Relaxed structures from a DFT study of interstitial H near the interface of nitrided SiO2 on the polar faces of 4H-SiC

They can include metastable forms and reference structures, such as a clean host or a free molecule. Learned potentials proposed many of the starting structures, and made any amorphous part.

A periodic cell (C166H7N26O124Si244, charge -1), relaxed in HSE06:
567
Lattice="10.6704 11.089 0 -11.524 11.089 0 -0.4669 -0.38 26.8402" pbc="T T T"
C -3.533 11.787 0.561
C 7.564 11.788 0.56
C 3.29 7.291 0.706
C 0.206 7.943 0.696
C -9.491 13.148 0.73
C 1.607 13.149 0.73
C 2.863 18.38 0.708
C -0.22 19.032 0.696
C -0.966 2.938 0.82
C -4.76 6.516 0.768
C -1.392 14.027 0.82
C -5.186 17.605 0.767
C 1.216 5.058 0.884
N -2.722 8.785 0.912
N 8.376 8.785 0.911
N -5.69 9.564 0.895
N 5.408 9.565 0.894
N -0.551 10.968 0.92
N 10.546 10.968 0.921
N -6.515 12.464 0.949
N 4.582 12.465 0.949
C 0.79 16.147 0.885
N -1.848 5.822 1.03
N -8.645 10.247 0.965
N 2.453 10.248 0.963
N -4.427 14.696 0.995
N 6.67 14.696 0.994
N -7.328 15.372 0.997
N 3.769 15.373 0.998
N -2.275 16.912 1.03
Si -6.069 7.853 1.31
Si 5.028 7.853 1.308
Si -1.05 9.286 1.318
Si -3.992 10.005 1.28
Si 7.105 10.005 1.278
Si -1.792 12.221 1.33
Si 9.305 12.221 1.329
Si -1.476 20.374 1.318
Si 0.768 3.331 1.445
Si 2.947 5.516 1.445
Si -3.05 7.075 1.425
Si 1.993 8.549 1.351
Si -6.956 10.757 1.389
Si 4.141 10.757 1.388
Si -9.944 11.411 1.381
Si 1.153 11.411 1.38
Si -4.84 12.99 1.372
Si 6.257 12.991 1.372
Si -7.761 13.677 1.387
Si 3.336 13.677 1.387
Si 0.341 14.42 1.446
Si 2.521 16.605 1.447
Si -3.477 18.164 1.425
Si 1.567 19.637 1.352
Si -2.321 4.135 1.455
Si -0.16 6.248 1.487
Si -2.747 15.224 1.455
Si -5.68 15.866 1.458
Si 5.417 15.866 1.459
Si -0.586 17.337 1.488
C -6.104 7.772 3.218
C 4.994 7.772 3.216
C 1.993 8.496 3.242
C -0.97 9.237 3.224
C -3.967 10.029 3.202
C 7.131 10.028 3.2
C -1.84 12.221 3.228
C 9.258 12.221 3.228
C 1.566 19.584 3.245
C -1.397 20.326 3.225
C 0.748 3.332 3.307
C -2.265 4.087 3.316
C 2.884 5.564 3.309
C -0.119 6.287 3.334
C -3.119 7.056 3.295
C -6.954 10.732 3.27
C 4.143 10.732 3.268
C -9.944 11.467 3.265
C 1.153 11.467 3.264
C -4.813 12.944 3.257
C 6.286 12.945 3.258
C -7.81 13.679 3.276
C 3.288 13.68 3.276
C 0.321 14.421 3.308
C -2.691 15.176 3.316
C -5.667 15.917 3.318
C 5.43 15.917 3.32
C 2.457 16.653 3.311
C -0.546 17.376 3.335
C -3.545 18.145 3.295
Si 0.301 1.604 3.899
Si 2.455 3.829 3.927
Si -0.549 4.56 3.936
Si -3.54 5.329 3.939
Si 4.584 6.063 3.921
Si 1.591 6.787 3.922
Si -1.408 7.538 3.92
Si -4.398 8.298 3.878
Si 6.699 8.298 3.876
Si -7.387 9.004 3.881
Si 3.709 9.005 3.879
Si 0.723 9.738 3.887
Si -2.258 10.485 3.86
Si 8.839 10.485 3.86
Si -5.246 11.228 3.895
Si 5.852 11.229 3.892
Si -8.236 11.958 3.908
Si 2.861 11.958 3.907
Si -0.126 12.693 3.899
Si -3.117 13.441 3.903
Si 7.981 13.441 3.904
Si -6.096 14.178 3.913
Si 5.001 14.178 3.914
Si 2.028 14.917 3.929
Si -0.975 15.648 3.938
Si -3.967 16.417 3.937
Si 4.157 17.151 3.923
Si 1.165 17.874 3.924
Si -1.834 18.626 3.92
Si 0.296 20.826 3.887
C 0.301 1.606 5.785
C 2.448 3.835 5.806
C -0.548 4.567 5.809
C -3.54 5.325 5.814
C 4.58 6.064 5.803
C 1.588 6.79 5.805
C -1.41 7.537 5.8
C -4.402 8.282 5.781
C 6.694 8.283 5.779
C -7.386 9.003 5.783
C 3.711 9.003 5.779
C 0.727 9.735 5.778
C -2.261 10.479 5.76
C 8.838 10.478 5.761
C -5.248 11.226 5.791
C 5.853 11.227 5.786
C -8.233 11.962 5.797
C 2.864 11.962 5.794
C -0.127 12.695 5.784
C -3.114 13.441 5.788
C 7.986 13.439 5.792
C -6.092 14.182 5.797
C 5.006 14.181 5.799
C 2.021 14.922 5.807
C -0.974 15.656 5.812
C -3.967 16.414 5.812
C 4.154 17.151 5.805
C 1.161 17.878 5.809
C -1.836 18.625 5.802
C 0.301 20.823 5.781
Si 0.736 3.334 6.415
Si -2.263 4.084 6.414
Si 2.876 5.565 6.424
Si -0.128 6.303 6.415
Si -3.117 7.051 6.43
Si -6.101 7.783 6.427
Si 4.993 7.785 6.427
Si 2.008 8.513 6.431
Si -0.979 9.258 6.42
Si -3.966 9.998 6.417
Si 7.129 9.998 6.412
Si -6.955 10.728 6.42
Si 4.145 10.729 6.415
Si -9.942 11.458 6.404
Si 1.155 11.457 6.407
Si -1.836 12.2 6.396
Si 9.264 12.197 6.399
Si -4.817 12.948 6.423
Si 6.281 12.948 6.424
Si -7.796 13.689 6.418
Si 3.3 13.686 6.423
Si 0.31 14.42 6.42
Si -2.691 15.172 6.413
Si -5.673 15.913 6.429
Si 5.426 15.911 6.432
Si 2.45 16.649 6.425
Si -0.554 17.391 6.418
Si -3.546 18.139 6.426
Si 1.582 19.6 6.43
Si -1.406 20.346 6.417
C -1.406 1.103 8.274
C 0.737 3.336 8.292
C -2.269 4.089 8.282
C -5.249 4.821 8.316
C 2.878 5.564 8.298
C -0.133 6.306 8.283
C -3.115 7.046 8.317
C -6.104 7.777 8.314
C 4.991 7.779 8.314
C -9.09 8.51 8.323
C 2.006 8.512 8.319
C -0.978 9.261 8.305
C -3.968 9.994 8.306
C 7.129 9.995 8.302
C -6.957 10.726 8.313
C 4.148 10.729 8.299
C -9.939 11.452 8.28
C 1.158 11.451 8.278
C -1.84 12.198 8.263
C -4.819 12.952 8.308
C 6.281 12.951 8.309
C -7.791 13.693 8.292
C 3.306 13.69 8.296
C 0.311 14.422 8.295
C -2.698 15.179 8.281
C -5.677 15.911 8.313
C 2.452 16.649 8.299
C -0.559 17.396 8.291
C -3.543 18.135 8.314
C -1.403 20.348 8.307
Si -1.004 2.838 8.866
Si -3.965 3.592 8.939
Si 1.164 5.098 8.891
Si -1.827 5.806 8.936
Si 6.27 6.549 8.947
Si 5.421 9.496 8.948
Si -11.639 10.983 8.935
Si -0.55 10.99 8.932
Si -3.536 11.719 8.936
Si 7.56 11.718 8.935
Si -6.527 12.455 8.94
Si 4.571 12.453 8.942
Si -9.488 13.167 8.887
Si 1.608 13.157 8.908
Si -1.431 13.926 8.868
Si -4.393 14.683 8.938
Si 0.737 16.179 8.895
Si -2.256 16.893 8.934
Si -3.111 19.862 8.94
Si -4.822 6.546 8.95
Si -7.807 7.276 8.96
Si 3.284 7.284 8.972
Si 0.292 8.02 8.954
Si -2.678 8.775 8.957
Si -5.673 9.494 8.95
Si -8.666 10.234 8.956
Si 2.441 10.237 8.95
Si -7.381 15.419 8.951
Si 3.717 15.411 8.956
Si -0.133 19.108 8.953
C -1.012 2.834 10.711
C 1.167 5.104 10.748
C -9.478 13.154 10.744
C -1.442 13.931 10.714
C -3.958 3.598 10.83
C -1.826 5.798 10.834
C -4.82 6.544 10.841
C 0.273 7.991 10.839
C -2.666 8.784 10.842
C -5.682 9.483 10.847
C 5.424 9.483 10.846
C 2.473 10.234 10.827
C -11.632 10.991 10.836
C -0.573 11.023 10.804
C -3.544 11.727 10.829
C 7.563 11.723 10.829
C -6.535 12.455 10.831
C 4.572 12.458 10.834
C 1.612 13.128 10.76
C -4.387 14.688 10.828
C 0.738 16.191 10.752
C -2.253 16.893 10.831
C -5.25 17.636 10.839
C -3.106 19.869 10.83
C -7.817 7.268 10.863
C 3.27 7.279 10.87
C -8.674 10.227 10.863
C -7.378 15.418 10.856
C 3.719 15.412 10.86
C -0.146 19.105 10.857
Si 0.733 3.335 11.138
Si 0.314 14.403 11.144
Si -1.388 1.145 11.431
Si -2.232 4.066 11.435
Si -3.099 7.059 11.436
Si -1.821 12.239 11.431
Si -4.827 12.963 11.436
Si 6.272 12.964 11.439
Si -2.658 15.155 11.434
Si -3.535 18.138 11.431
Si -5.233 4.821 11.478
Si 2.843 5.552 11.488
Si -0.12 6.277 11.485
Si -6.109 7.75 11.491
Si 4.975 7.754 11.491
Si -9.111 8.493 11.483
Si 1.946 8.542 11.514
Si -0.915 9.309 11.51
Si -3.966 9.996 11.452
Si 7.121 9.999 11.451
Si -6.956 10.725 11.458
Si 4.147 10.728 11.457
Si 1.138 11.381 11.549
Si -9.934 11.483 11.498
Si -7.821 13.691 11.457
Si 3.262 13.676 11.462
Si -5.66 15.913 11.475
Si 2.417 16.625 11.489
Si -0.546 17.361 11.485
Si -1.404 20.369 11.47
H 0.735 9.806 12.161
C 0.733 3.327 12.861
C 0.304 14.422 12.868
C -1.37 1.171 13.328
C -3.105 7.054 13.302
C -4 10.014 13.338
C 7.111 10.011 13.336
C -6.967 10.712 13.347
C -1.801 12.264 13.335
C -4.845 12.977 13.305
C 6.257 12.974 13.307
C -3.523 18.15 13.294
C -2.194 4.048 13.351
C -5.191 4.831 13.392
C 2.826 5.49 13.427
C -0.128 6.251 13.443
C -6.131 7.721 13.412
C 4.975 7.72 13.414
C 1.996 8.444 13.404
C -9.132 8.485 13.367
C -1.035 9.305 13.421
C 4.133 10.711 13.354
C -7.838 13.698 13.363
C 3.263 13.706 13.374
C -2.623 15.143 13.35
C -5.619 15.921 13.39
C 2.396 16.593 13.426
C -0.557 17.345 13.437
C -1.413 20.403 13.378
C -9.936 11.506 13.483
C 1.167 11.544 13.544
Si 0.356 1.841 13.883
Si -2.69 2.358 13.917
Si 2.211 3.733 13.874
Si -0.373 4.384 13.887
Si -3.432 5.331 13.921
Si -7.415 8.982 13.921
Si 3.687 8.975 13.94
Si 8.802 10.556 13.935
Si -5.276 11.253 13.936
Si 5.824 11.251 13.94
Si -0.068 12.937 13.901
Si -3.119 13.45 13.917
Si 1.78 14.826 13.882
Si -0.801 15.476 13.89
Si -3.859 16.423 13.914
Si -1.846 18.673 13.947
Si -6.546 5.961 14.05
Si 4.551 5.963 14.049
Si -1.431 7.582 13.964
Si -4.399 8.267 13.963
Si 6.701 8.264 13.961
Si 0.714 9.737 13.999
Si -2.307 10.555 13.951
Si -8.195 11.978 13.995
Si 2.903 11.985 14.016
Si -6.106 14.218 13.982
Si 4.993 14.218 13.984
Si 1.573 6.722 14.089
Si -10.381 9.745 14.057
Si 1.138 17.822 14.076
C 0.735 3.294 15.172
C 0.296 14.414 15.182
H -4.39 8.263 15.444
H 6.723 8.262 15.441
O -3.131 5.443 15.535
O -7.616 8.943 15.544
O -3.564 16.55 15.529
O -2.699 2.19 15.557
O 3.501 8.943 15.566
O 8.558 10.74 15.571
O -2.572 10.753 15.584
O -7.898 12.063 15.62
O 3.231 12.067 15.638
O -3.153 13.295 15.558
O 4.555 5.679 15.692
N -1.591 7.759 15.68
N -5.24 11.511 15.681
N 5.884 11.505 15.684
N -6.163 14.197 15.745
N 4.96 14.199 15.749
O 4.123 16.764 15.692
N -2.015 18.871 15.662
N 0.735 9.412 15.794
N 0.305 20.523 15.804
N 1.639 6.782 15.869
N 1.201 17.892 15.859
Si 7.503 11.845 16.179
Si -3.621 11.861 16.182
H 0.718 3.265 16.26
Si -8.973 8.446 16.277
Si 2.125 8.442 16.27
Si -6.483 12.561 16.28
Si 4.645 12.562 16.288
H 0.279 14.395 16.27
Si -2.096 6.304 16.433
Si -2.534 17.417 16.421
O -0.727 5.429 16.706
Si -0.602 8.767 16.684
Si -6.513 15.588 16.726
Si 4.589 15.585 16.727
O -1.167 16.544 16.704
Si -1.045 19.871 16.687
Si 0.616 6.254 17.178
Si 0.181 17.356 17.172
O -4.979 5.177 17.716
O 0.026 7.673 17.726
O -5.397 16.261 17.705
O -3.301 17.866 17.742
O -0.398 18.783 17.717
O -2.86 6.74 17.76
O 2.57 8.434 17.808
O -8.524 8.457 17.807
O -1.305 9.691 17.819
O -3.634 11.982 17.763
O 7.501 11.953 17.761
O -7.597 15.027 17.841
O 3.5 15.019 17.834
O -1.742 20.79 17.823
O -6.637 12.608 17.898
O 4.499 12.615 17.908
Si -4.213 6.341 18.524
Si -4.643 17.434 18.514
O 1.156 5.653 18.614
O 0.728 16.757 18.603
O -5.117 7.676 18.694
O 5.965 7.667 18.697
Si -7.529 13.68 18.749
Si 3.579 13.675 18.747
O 0.285 0.66 18.83
O -0.142 11.752 18.824
O -9.013 13.087 18.97
O 2.099 13.072 18.954
Si -1.078 10.476 19.202
Si -1.507 21.567 19.213
Si -8.631 8.865 19.347
Si 2.461 8.854 19.341
O -5.067 10.34 19.311
O 6.036 10.331 19.306
Si -3.903 11.474 19.258
Si 7.2 11.465 19.257
O -9.02 10.433 19.397
O 2.07 10.422 19.385
Si -9.802 11.839 19.574
Si 1.298 11.832 19.562
Si -5.557 8.84 19.729
Si 5.532 8.836 19.73
O -2.522 10.841 19.755
O 8.577 10.837 19.777
O -3.661 5.805 19.941
O -4.076 16.893 19.921
Si 0.68 6.38 20.021
O -7.148 8.772 19.966
O 3.943 8.775 19.969
Si 0.256 17.474 20.019
O -0.957 6.208 20.128
O 1.429 7.839 20.087
O -4.11 12.809 20.141
O 6.986 12.806 20.129
O -1.379 17.3 20.123
O 1.005 18.934 20.08
O -6.903 13.874 20.219
O 4.189 13.881 20.223
O -0.382 9.835 20.561
O -0.802 20.917 20.562
Si -2.292 5.505 20.748
Si -2.716 16.598 20.745
O -2.172 3.876 20.845
O -2.599 14.97 20.855
O -4.885 8.466 21.142
O 6.206 8.462 21.142
O -10.115 11.973 21.172
O 0.991 11.972 21.161
Si -3.18 2.696 21.325
Si -3.609 13.791 21.334
O 1.185 5.671 21.396
O 0.764 16.767 21.392
Si -6.397 13.699 21.738
Si 4.702 13.698 21.738
Si -10.889 10.692 21.829
Si 0.209 10.699 21.822
O -4.979 14.471 21.888
O 6.122 14.464 21.885
O -2.526 6.094 22.226
O -3.471 10.412 22.156
O 7.614 10.41 22.16
O -6.081 12.165 22.173
O 5.015 12.162 22.169
O -2.957 17.201 22.216
O -2.455 1.829 22.489
Si -4.475 9.206 22.498
Si 6.61 9.203 22.5
O -2.888 12.925 22.5
O -0.572 0.056 22.777
O -9.834 9.932 22.798
O 1.259 9.937 22.796
O -0.993 11.163 22.773
O -7.533 14.207 22.752
O 3.572 14.208 22.759
Si 1.29 5.78 22.998
Si -2.551 11.422 23.002
Si 8.542 11.416 23.001
Si 0.867 16.869 22.996
O -5.752 9.819 23.267
O 5.333 9.817 23.266
O -3.746 8.145 23.425
O 7.34 8.146 23.431
O 1.841 4.369 23.526
Si -3.361 6.594 23.491
O 2.335 6.918 23.461
Si -6.228 11.328 23.548
Si 4.864 11.328 23.547
O 1.418 15.457 23.518
Si -3.79 17.686 23.489
O 1.91 18.007 23.462
O -4.697 5.702 23.688
O -5.12 16.787 23.688
O -0.093 6.108 23.756
O -0.517 17.195 23.753
O -7.788 11.3 23.882
O 3.305 11.307 23.882
Si 3.188 3.663 24.032
Si 2.763 14.753 24.033
Si -9.059 10.365 24.16
Si 2.035 10.367 24.158
O -2.905 11.103 24.567
O 8.19 11.103 24.567
O -6.515 7.32 24.683
O 4.582 7.316 24.678
O 4.198 4.683 24.775
Si -5.807 5.868 24.838
Si 5.292 5.866 24.836
O -2.455 6.534 24.807
Si -8.109 7.526 24.799
Si 2.988 7.527 24.796
O -5.377 11.958 24.794
O 5.719 11.958 24.791
O 3.767 15.777 24.777
O -2.877 17.626 24.801
O -8.542 9.057 24.927
O 2.558 9.058 24.922
Si -0.971 6.046 25.112
O -10.006 11.234 25.129
O 1.09 11.234 25.131
O -8.877 13.633 25.068
O 2.219 13.636 25.07
Si -1.396 17.135 25.11
O -0.045 2.17 25.233
O -0.472 13.26 25.233
O -2.816 2.359 25.367
O -3.242 13.448 25.369
O -1.122 4.469 25.489
Si -3.915 11.95 25.526
Si 7.18 11.951 25.525
O -1.549 15.559 25.488
Si 1.432 1.661 25.694
Si 1.005 12.751 25.694
Si -1.358 2.91 25.845
Si -1.784 14 25.846
O 2.548 6.721 26.141
O -0.297 7.138 26.143
O 2.12 17.809 26.143
O -0.723 18.227 26.142
O -4.996 5.879 26.227
O -5.423 16.968 26.225
H 0.788 4.684 26.636
H 0.362 15.773 26.637
